Relaxed structures from a DFT study of BuPO3H2 adsorbed on W(110), with half a layer of O in threefold hollows (2×1)

They can include metastable forms and reference structures, such as a clean host or a free molecule. Learned potentials proposed many of the starting structures, and made any amorphous part.

A slab (C4H11O15PW96), relaxed in r2SCAN+rVV10 with the first 48 atoms held:
127
Lattice="13.7798 0 0 -3.9889 12.308 0 0 0 32" pbc="T T F"
W 4.714 0.513 5
W 11.604 0.513 5
W 0.363 1.538 5
W 7.253 1.538 5
W 2.901 2.564 5
W 9.791 2.564 5
W 5.439 3.59 5
W 12.329 3.59 5
W 1.088 4.615 5
W 7.978 4.615 5
W 3.626 5.641 5
W 10.516 5.641 5
W -0.725 6.667 5
W 6.165 6.667 5
W 1.813 7.692 5
W 8.703 7.692 5
W -2.538 8.718 5
W 4.351 8.718 5
W 0 9.744 5
W 6.89 9.744 5
W 2.538 10.77 5
W 9.428 10.77 5
W -1.813 11.795 5
W 5.077 11.795 5
W 0 0 7.235
W 6.89 0 7.235
W 2.538 1.026 7.235
W 9.428 1.026 7.235
W 5.077 2.051 7.235
W 11.967 2.051 7.235
W 0.725 3.077 7.235
W 7.615 3.077 7.235
W 3.264 4.103 7.235
W 10.154 4.103 7.235
W -1.088 5.128 7.235
W 5.802 5.128 7.235
W 1.45 6.154 7.235
W 8.34 6.154 7.235
W 3.989 7.18 7.235
W 10.879 7.18 7.235
W -0.363 8.205 7.235
W 6.527 8.205 7.235
W 2.176 9.231 7.235
W 9.066 9.231 7.235
W -2.176 10.257 7.235
W 4.714 10.257 7.235
W 0.363 11.282 7.235
W 7.253 11.282 7.235
W 4.691 0.517 9.449
W 11.586 0.516 9.461
W 0.349 1.545 9.499
W 7.239 1.546 9.498
W 2.882 2.569 9.46
W 9.776 2.569 9.46
W 5.427 3.597 9.5
W 12.316 3.595 9.501
W 1.067 4.619 9.461
W 7.963 4.615 9.46
W 3.614 5.643 9.495
W 10.505 5.647 9.497
W -0.743 6.671 9.46
W 6.151 6.67 9.457
W 1.798 7.686 9.49
W 8.693 7.697 9.498
W -2.554 8.723 9.461
W 4.33 8.72 9.458
W -0.007 9.748 9.499
W 6.868 9.753 9.504
W 2.525 10.773 9.466
W 9.41 10.773 9.459
W -1.828 11.801 9.498
W 5.069 11.802 9.511
W 6.746 0.092 11.628
W 13.655 0.044 11.662
W 2.563 1.014 11.71
W 9.454 0.996 11.718
W 4.961 2.094 11.661
W 11.847 2.093 11.668
W 0.751 3.059 11.714
W 7.653 3.064 11.715
W 10.043 4.147 11.663
W 3.14 4.152 11.664
W -1.052 5.115 11.715
W 5.842 5.111 11.714
W 1.33 6.213 11.657
W 8.229 6.194 11.666
W 4.009 7.142 11.689
W 10.912 7.17 11.711
W -0.472 8.26 11.665
W 6.397 8.255 11.661
W 2.179 9.223 11.716
W 9.09 9.215 11.711
W -2.299 10.303 11.663
W 4.628 10.254 11.688
W 0.37 11.276 11.697
W 7.274 11.264 11.716
O 0.905 1.339 12.857
O 7.808 1.34 12.864
O -0.902 3.394 12.861
O 5.985 3.39 12.855
O 4.185 5.439 12.856
O 11.064 5.45 12.854
O 2.414 7.477 12.925
O 9.247 7.495 12.854
O 7.452 9.54 12.869
O 0.536 9.567 12.879
O -1.268 11.607 12.864
O 5.663 11.588 12.938
O 3.293 10.186 13.405
H 1.821 12.152 14.414
H 3.157 7.843 14.47
H 4.084 1.659 14.561
H 5.303 11.03 14.566
P 3.516 9.903 14.902
O 3.658 8.373 15.151
O 4.822 10.618 15.338
H 1.286 9.882 15.498
C 1.803 11.992 15.501
C 4.075 1.526 15.649
H -0.322 11.723 15.578
C 2.122 10.525 15.803
H 6.567 0.333 15.918
C 4.414 0.088 16.013
H 3.081 1.803 16.001
H 4.798 2.23 16.067
H 2.296 10.348 16.869
H 0.381 12.259 17.099

A slab (C4H11O15PW96), relaxed in r2SCAN+rVV10 with the first 48 atoms held:
127
Lattice="13.7798 0 0 -3.9889 12.308 0 0 0 32" pbc="T T F"
W 4.714 0.513 5
W 11.604 0.513 5
W 0.363 1.538 5
W 7.253 1.538 5
W 2.901 2.564 5
W 9.791 2.564 5
W 5.439 3.59 5
W 12.329 3.59 5
W 1.088 4.615 5
W 7.978 4.615 5
W 3.626 5.641 5
W 10.516 5.641 5
W -0.725 6.667 5
W 6.165 6.667 5
W 1.813 7.692 5
W 8.703 7.692 5
W -2.538 8.718 5
W 4.351 8.718 5
W 0 9.744 5
W 6.89 9.744 5
W 2.538 10.77 5
W 9.428 10.77 5
W -1.813 11.795 5
W 5.077 11.795 5
W 0 0 7.235
W 6.89 0 7.235
W 2.538 1.026 7.235
W 9.428 1.026 7.235
W 5.077 2.051 7.235
W 11.967 2.051 7.235
W 0.725 3.077 7.235
W 7.615 3.077 7.235
W 3.264 4.103 7.235
W 10.154 4.103 7.235
W -1.088 5.128 7.235
W 5.802 5.128 7.235
W 1.45 6.154 7.235
W 8.34 6.154 7.235
W 3.989 7.18 7.235
W 10.879 7.18 7.235
W -0.363 8.205 7.235
W 6.527 8.205 7.235
W 2.176 9.231 7.235
W 9.066 9.231 7.235
W -2.176 10.257 7.235
W 4.714 10.257 7.235
W 0.363 11.282 7.235
W 7.253 11.282 7.235
W 4.689 0.519 9.444
W 11.586 0.517 9.458
W 0.35 1.545 9.497
W 7.241 1.55 9.493
W 2.883 2.568 9.46
W 9.774 2.571 9.458
W 5.427 3.597 9.502
W 12.316 3.596 9.499
W 1.067 4.617 9.457
W 7.963 4.614 9.464
W 3.615 5.643 9.495
W 10.505 5.648 9.5
W -0.742 6.672 9.462
W 6.15 6.668 9.457
W 1.799 7.69 9.494
W 8.694 7.697 9.498
W -2.553 8.723 9.461
W 4.332 8.721 9.464
W -0.005 9.746 9.503
W 6.867 9.753 9.503
W 2.528 10.769 9.464
W 9.412 10.772 9.459
W -1.828 11.8 9.496
W 5.068 11.801 9.507
W 6.745 0.091 11.6
W 13.658 0.045 11.658
W 2.565 1.011 11.71
W 9.452 0.999 11.713
W 4.965 2.094 11.667
W 11.846 2.093 11.661
W 0.75 3.06 11.71
W 7.649 3.059 11.724
W 3.139 4.149 11.662
W 10.041 4.143 11.669
W -1.057 5.111 11.714
W 5.843 5.106 11.716
W 1.333 6.202 11.655
W 8.23 6.192 11.668
W 4.01 7.14 11.697
W 10.916 7.171 11.715
W 6.405 8.243 11.653
W -0.477 8.263 11.665
W 2.196 9.228 11.73
W 9.095 9.214 11.709
W -2.289 10.304 11.664
W 4.627 10.258 11.715
W 0.383 11.283 11.694
W 7.275 11.266 11.707
O 0.906 1.34 12.852
O 7.811 1.296 12.907
O -0.904 3.392 12.857
O 5.982 3.387 12.865
O 4.186 5.437 12.855
O 11.061 5.449 12.857
O 2.381 7.467 12.868
O 9.248 7.494 12.857
O 7.451 9.542 12.861
O 0.553 9.565 12.92
O -1.258 11.607 12.861
O 5.659 11.618 12.888
O 3.421 10.008 13.496
H 7.61 0.299 14.378
H 1.066 9.998 14.412
H 6.649 7.427 14.646
H 5.812 9.789 14.847
P 3.121 10.501 14.922
O 3.551 11.978 15.14
O 1.603 10.323 15.195
H 5.199 6.918 15.513
C 6.231 7.253 15.644
H 3.719 8.502 15.888
C 5.558 9.694 15.907
H 6.786 6.426 16.089
C 4.04 9.532 16.081
H 5.863 10.632 16.378
C 6.341 8.517 16.488
H 7.392 8.808 16.557
H 3.715 9.787 17.094
H 6.006 8.321 17.512

A slab (C4H11O15PW96), relaxed in r2SCAN+rVV10 with the first 48 atoms held:
127
Lattice="13.7798 0 0 -3.9889 12.308 0 0 0 32" pbc="T T F"
W 4.714 0.513 5
W 11.604 0.513 5
W 0.363 1.538 5
W 7.253 1.538 5
W 2.901 2.564 5
W 9.791 2.564 5
W 5.439 3.59 5
W 12.329 3.59 5
W 1.088 4.615 5
W 7.978 4.615 5
W 3.626 5.641 5
W 10.516 5.641 5
W -0.725 6.667 5
W 6.165 6.667 5
W 1.813 7.692 5
W 8.703 7.692 5
W -2.538 8.718 5
W 4.351 8.718 5
W 0 9.744 5
W 6.89 9.744 5
W 2.538 10.77 5
W 9.428 10.77 5
W -1.813 11.795 5
W 5.077 11.795 5
W 0 0 7.235
W 6.89 0 7.235
W 2.538 1.026 7.235
W 9.428 1.026 7.235
W 5.077 2.051 7.235
W 11.967 2.051 7.235
W 0.725 3.077 7.235
W 7.615 3.077 7.235
W 3.264 4.103 7.235
W 10.154 4.103 7.235
W -1.088 5.128 7.235
W 5.802 5.128 7.235
W 1.45 6.154 7.235
W 8.34 6.154 7.235
W 3.989 7.18 7.235
W 10.879 7.18 7.235
W -0.363 8.205 7.235
W 6.527 8.205 7.235
W 2.176 9.231 7.235
W 9.066 9.231 7.235
W -2.176 10.257 7.235
W 4.714 10.257 7.235
W 0.363 11.282 7.235
W 7.253 11.282 7.235
W 2.516 10.773 9.449
W 4.696 0.516 9.46
W 11.588 0.52 9.456
W 0.349 1.544 9.498
W 7.24 1.546 9.499
W 2.88 2.565 9.457
W 9.776 2.566 9.459
W 5.428 3.591 9.493
W 12.318 3.597 9.498
W 1.07 4.62 9.461
W 7.964 4.619 9.455
W 3.611 5.637 9.493
W 10.506 5.647 9.498
W -0.74 6.672 9.462
W 6.143 6.671 9.464
W 1.808 7.695 9.505
W 8.679 7.703 9.504
W -2.556 8.721 9.46
W 4.341 8.719 9.47
W -0.015 9.749 9.498
W 6.881 9.749 9.509
W 9.41 10.772 9.458
W -1.826 11.801 9.498
W 5.063 11.803 9.493
W 3.138 4.147 11.649
W 4.576 10.345 11.626
W 6.778 0.041 11.665
W 13.661 0.042 11.662
W 2.563 1.006 11.711
W 9.464 1.019 11.707
W 4.953 2.095 11.661
W 11.855 2.098 11.661
W 0.757 3.06 11.714
W 7.654 3.06 11.712
W 10.042 4.145 11.667
W -1.052 5.121 11.714
W 5.821 5.085 11.685
W 1.339 6.21 11.668
W 8.213 6.196 11.657
W 4.005 7.183 11.733
W 10.904 7.164 11.711
W 6.442 8.202 11.72
W -0.479 8.252 11.663
W 2.193 9.227 11.702
W 9.088 9.214 11.711
W -2.299 10.3 11.66
W 0.39 11.267 11.712
W 7.282 11.256 11.707
O 0.909 1.341 12.859
O 7.796 1.339 12.853
O -0.905 3.4 12.856
O 5.997 3.386 12.854
O 4.204 5.394 12.905
O 11.061 5.444 12.856
O 2.362 7.514 12.926
O 9.258 7.489 12.865
O 0.552 9.554 12.864
O 7.465 9.566 12.893
O -1.27 11.596 12.853
O 5.631 11.603 12.851
O 5.176 7.978 13.489
H 4.76 5.593 14.483
H 2.847 7.899 14.559
H 5.683 10.322 14.832
P 4.932 7.649 14.974
H 10.833 0.234 15.051
O 5.139 6.128 15.236
O 3.472 8.081 15.311
H 7.054 8.202 15.636
H 8.026 10.396 15.596
C 5.931 10.054 15.862
C 6.07 8.531 15.993
C 7.105 12.281 16.08
C 7.223 10.772 16.239
H 12.032 0.473 16.326
H 5.101 10.399 16.484
H 10.315 0.381 16.729
H 5.968 8.182 17.024
H 7.5 10.52 17.268

A slab (C4H11O15PW96), relaxed in r2SCAN+rVV10 with the first 48 atoms held:
127
Lattice="13.7798 0 0 -3.9889 12.308 0 0 0 32" pbc="T T F"
W 4.714 0.513 5
W 11.604 0.513 5
W 0.363 1.538 5
W 7.253 1.538 5
W 2.901 2.564 5
W 9.791 2.564 5
W 5.439 3.59 5
W 12.329 3.59 5
W 1.088 4.615 5
W 7.978 4.615 5
W 3.626 5.641 5
W 10.516 5.641 5
W -0.725 6.667 5
W 6.165 6.667 5
W 1.813 7.692 5
W 8.703 7.692 5
W -2.538 8.718 5
W 4.351 8.718 5
W 0 9.744 5
W 6.89 9.744 5
W 2.538 10.77 5
W 9.428 10.77 5
W -1.813 11.795 5
W 5.077 11.795 5
W 0 0 7.235
W 6.89 0 7.235
W 2.538 1.026 7.235
W 9.428 1.026 7.235
W 5.077 2.051 7.235
W 11.967 2.051 7.235
W 0.725 3.077 7.235
W 7.615 3.077 7.235
W 3.264 4.103 7.235
W 10.154 4.103 7.235
W -1.088 5.128 7.235
W 5.802 5.128 7.235
W 1.45 6.154 7.235
W 8.34 6.154 7.235
W 3.989 7.18 7.235
W 10.879 7.18 7.235
W -0.363 8.205 7.235
W 6.527 8.205 7.235
W 2.176 9.231 7.235
W 9.066 9.231 7.235
W -2.176 10.257 7.235
W 4.714 10.257 7.235
W 0.363 11.282 7.235
W 7.253 11.282 7.235
W 4.692 0.517 9.449
W 11.586 0.516 9.458
W 0.35 1.545 9.498
W 7.239 1.547 9.494
W 2.883 2.568 9.46
W 9.775 2.571 9.456
W 5.427 3.597 9.5
W 12.316 3.595 9.499
W 1.067 4.617 9.459
W 7.963 4.617 9.459
W 3.615 5.642 9.493
W 10.505 5.648 9.497
W -0.743 6.671 9.46
W 6.15 6.67 9.455
W 1.797 7.688 9.491
W 8.692 7.698 9.498
W -2.554 8.723 9.461
W 4.33 8.722 9.462
W -0.005 9.747 9.503
W 6.866 9.754 9.505
W 2.527 10.771 9.469
W 9.41 10.772 9.46
W -1.828 11.801 9.498
W 5.068 11.8 9.51
W 6.752 0.089 11.627
W 13.657 0.044 11.659
W 2.566 1.011 11.712
W 9.457 0.999 11.709
W 4.964 2.092 11.666
W 11.848 2.094 11.662
W 0.751 3.059 11.711
W 7.652 3.07 11.709
W 3.14 4.149 11.663
W 10.043 4.149 11.661
W -1.055 5.112 11.714
W 5.84 5.112 11.713
W 1.329 6.204 11.652
W 8.228 6.196 11.667
W 4.006 7.139 11.683
W 10.914 7.172 11.713
W 6.4 8.248 11.658
W -0.477 8.258 11.663
W 2.19 9.231 11.727
W 9.09 9.215 11.71
W -2.293 10.303 11.663
W 4.628 10.254 11.718
W 0.378 11.279 11.702
W 7.273 11.265 11.712
O 0.906 1.34 12.853
O 7.809 1.345 12.852
O -0.903 3.393 12.859
O 5.984 3.389 12.857
O 4.185 5.441 12.859
O 11.062 5.45 12.855
O 2.396 7.456 12.904
O 9.247 7.495 12.855
O 7.445 9.541 12.864
O 0.544 9.558 12.923
O -1.263 11.605 12.863
O 5.649 11.615 12.894
O 3.337 10.035 13.476
H 1.039 9.686 14.457
H 3.266 7.568 14.616
H 7.081 0.077 14.879
P 3.138 9.657 14.957
H 7.464 2.553 15.177
O 3.654 8.21 15.251
O 1.623 9.774 15.274
H 9.328 0.867 15.417
H 5.083 10.733 15.552
C 3.495 12.196 15.88
C 4.067 10.771 15.963
C 7.942 2.354 16.139
C 8.535 0.953 16.168
H 8.71 3.113 16.297
H 2.654 12.285 16.572
H 7.185 2.477 16.918
H 4.111 10.394 16.988
H 9.002 0.758 17.14

A slab (C4H11O15PW96), relaxed in rev-vdW-DF2 with the first 48 atoms held:
127
Lattice="13.8253 0 0 -4.0021 12.3486 0 0 0 32.1056" pbc="T T F"
W 4.73 0.515 5.017
W 11.642 0.515 5.017
W 0.364 1.543 5.017
W 7.277 1.543 5.017
W 2.911 2.573 5.017
W 9.823 2.573 5.017
W 5.457 3.602 5.017
W 12.37 3.602 5.017
W 1.092 4.63 5.017
W 8.004 4.63 5.017
W 3.638 5.66 5.017
W 10.551 5.66 5.017
W -0.727 6.689 5.017
W 6.185 6.689 5.017
W 1.819 7.717 5.017
W 8.732 7.717 5.017
W -2.546 8.747 5.017
W 4.365 8.747 5.017
W 0 9.776 5.017
W 6.913 9.776 5.017
W 2.546 10.806 5.017
W 9.459 10.806 5.017
W -1.819 11.834 5.017
W 5.094 11.834 5.017
W 0 0 7.259
W 6.913 0 7.259
W 2.546 1.029 7.259
W 9.459 1.029 7.259
W 5.094 2.058 7.259
W 12.007 2.058 7.259
W 0.727 3.087 7.259
W 7.64 3.087 7.259
W 3.275 4.117 7.259
W 10.188 4.117 7.259
W -1.092 5.145 7.259
W 5.821 5.145 7.259
W 1.455 6.174 7.259
W 8.367 6.174 7.259
W 4.002 7.204 7.259
W 10.915 7.204 7.259
W -0.364 8.232 7.259
W 6.548 8.232 7.259
W 2.183 9.262 7.259
W 9.096 9.262 7.259
W -2.183 10.291 7.259
W 4.73 10.291 7.259
W 0.364 11.319 7.259
W 7.277 11.319 7.259
W 4.705 0.52 9.477
W 11.622 0.518 9.49
W 0.349 1.549 9.528
W 7.263 1.552 9.527
W 2.889 2.578 9.489
W 9.806 2.579 9.489
W 5.444 3.608 9.529
W 12.356 3.606 9.531
W 1.069 4.635 9.491
W 7.987 4.631 9.489
W 3.625 5.661 9.524
W 10.538 5.666 9.527
W -0.747 6.694 9.489
W 6.169 6.693 9.487
W 1.803 7.711 9.519
W 8.72 7.722 9.528
W 4.342 8.749 9.486
W -2.564 8.752 9.49
W -0.006 9.779 9.529
W 6.888 9.785 9.535
W 2.532 10.809 9.495
W 9.439 10.809 9.488
W -1.835 11.839 9.527
W 5.085 11.84 9.54
W 13.694 0.047 11.7
W 6.761 0.098 11.665
W 2.565 1.018 11.742
W 4.969 2.105 11.698
W 11.879 2.104 11.705
W 0.747 3.07 11.747
W 7.671 3.076 11.748
W 3.143 4.169 11.701
W 10.068 4.164 11.7
W -1.062 5.133 11.746
W 5.853 5.129 11.747
W 1.326 6.236 11.696
W 8.248 6.218 11.703
W 4.016 7.168 11.723
W 10.94 7.194 11.743
W -0.482 8.289 11.702
W 6.412 8.286 11.7
W 9.113 9.246 11.744
W 2.176 9.251 11.749
W -2.314 10.339 11.7
W 4.639 10.293 11.722
W 0.363 11.313 11.728
W 9.479 1.001 11.751
W 7.293 11.303 11.751
O 0.908 1.347 12.902
O 7.833 1.35 12.908
O -0.905 3.409 12.905
O 6.004 3.406 12.899
O 4.197 5.461 12.901
O 11.101 5.472 12.899
O 9.277 7.523 12.898
O 0.533 9.598 12.922
O 7.478 9.575 12.915
O -1.273 11.647 12.908
O 2.42 7.506 12.974
O 5.685 11.631 12.986
O 3.288 10.243 13.433
H 3.126 7.892 14.498
H 1.787 12.247 14.453
H 5.309 11.09 14.598
H 4.072 1.765 14.671
P 3.501 9.967 14.95
O 3.618 8.424 15.207
O 4.819 10.682 15.386
H 1.252 9.973 15.533
C 1.796 12.087 15.549
H -0.342 11.856 15.688
C 4.115 1.619 15.765
C 2.099 10.612 15.845
H 6.603 0.38 15.945
C 4.44 0.168 16.105
H 3.139 1.918 16.172
H 4.878 2.31 16.155
H 2.271 10.428 16.919
H 4.427 0.022 17.199

A slab (C4H11O15PW96), relaxed in vdW-DF2 with the first 48 atoms held:
127
Lattice="14.1464 0 0 -4.095 12.6354 0 0 0 32.8512" pbc="T T F"
W 4.839 0.527 5.133
W 11.913 0.527 5.133
W 0.373 1.579 5.133
W 7.446 1.579 5.133
W 2.978 2.632 5.133
W 10.051 2.632 5.133
W 5.584 3.686 5.133
W 12.657 3.686 5.133
W 1.117 4.738 5.133
W 8.19 4.738 5.133
W 3.722 5.791 5.133
W 10.796 5.791 5.133
W -0.744 6.844 5.133
W 6.329 6.844 5.133
W 1.861 7.897 5.133
W 8.934 7.897 5.133
W -2.606 8.95 5.133
W 4.467 8.95 5.133
W 0 10.003 5.133
W 7.073 10.003 5.133
W 2.605 11.056 5.133
W 9.679 11.056 5.133
W -1.861 12.109 5.133
W 5.212 12.109 5.133
W 0 0 7.427
W 7.073 0 7.427
W 2.606 1.053 7.427
W 9.679 1.053 7.427
W 5.212 2.106 7.427
W 12.285 2.106 7.427
W 0.744 3.159 7.427
W 7.818 3.159 7.427
W 3.351 4.212 7.427
W 10.424 4.212 7.427
W -1.117 5.264 7.427
W 5.956 5.264 7.427
W 1.489 6.318 7.427
W 8.562 6.318 7.427
W 4.095 7.371 7.427
W 11.168 7.371 7.427
W -0.373 8.423 7.427
W 6.701 8.423 7.427
W 2.234 9.476 7.427
W 9.307 9.476 7.427
W -2.234 10.53 7.427
W 4.839 10.53 7.427
W 0.373 11.582 7.427
W 7.446 11.582 7.427
W 4.813 0.531 9.697
W 11.893 0.53 9.712
W 7.433 1.59 9.748
W 2.958 2.638 9.711
W 10.034 2.638 9.71
W 1.095 4.743 9.711
W 8.173 4.739 9.712
W 3.711 5.793 9.749
W -0.763 6.849 9.712
W 6.314 6.849 9.709
W 1.849 7.894 9.749
W -2.623 8.956 9.712
W 4.446 8.953 9.708
W 2.593 11.06 9.717
W 9.659 11.059 9.71
W 0.361 1.586 9.753
W 5.573 3.694 9.754
W 12.645 3.691 9.755
W 10.785 5.798 9.752
W 8.925 7.902 9.754
W -0.003 10.007 9.755
W 7.047 10.014 9.761
W -1.875 12.114 9.753
W 5.206 12.116 9.768
W 6.911 0.102 11.927
W 14.007 0.042 11.974
W 2.648 1.039 12.021
W 9.721 1.02 12.03
W 5.081 2.147 11.971
W 12.148 2.149 11.976
W 0.786 3.139 12.024
W 7.87 3.147 12.026
W 3.208 4.26 11.975
W 10.295 4.255 11.973
W -1.068 5.248 12.024
W 6.011 5.246 12.025
W 1.35 6.367 11.971
W 8.433 6.356 11.979
W 4.127 7.33 11.999
W 11.217 7.359 12.023
W -0.501 8.475 11.976
W 6.552 8.473 11.97
W 2.25 9.464 12.02
W 9.347 9.458 12.022
W 4.742 10.524 12.005
W -2.373 10.575 11.975
W 0.398 11.573 12.007
W 7.485 11.565 12.027
O 0.939 1.368 13.181
O 8.024 1.367 13.187
O -0.917 3.476 13.185
O 6.149 3.473 13.18
O 4.303 5.576 13.181
O 11.367 5.588 13.179
O 2.474 7.664 13.243
O 9.5 7.686 13.179
O 0.559 9.809 13.201
O 7.66 9.788 13.195
O -1.289 11.908 13.189
O 5.827 11.897 13.258
O 3.422 10.423 13.844
H 3.183 8.047 14.953
H 6.412 0.073 15.095
H 5.473 11.203 15.142
H 4.911 2.157 15.365
P 3.584 10.147 15.358
O 3.643 8.585 15.654
H 1.315 10.366 15.837
H -0.057 12.437 15.781
O 4.945 10.787 15.87
C 2.079 12.405 16.119
C 2.196 10.863 16.26
C 4.639 1.804 16.364
C 4.755 0.271 16.465
H 3.617 2.131 16.568
H 6.917 0.249 16.764
H 5.302 2.299 17.079
H 2.275 10.556 17.307
H 0.392 12.58 17.476
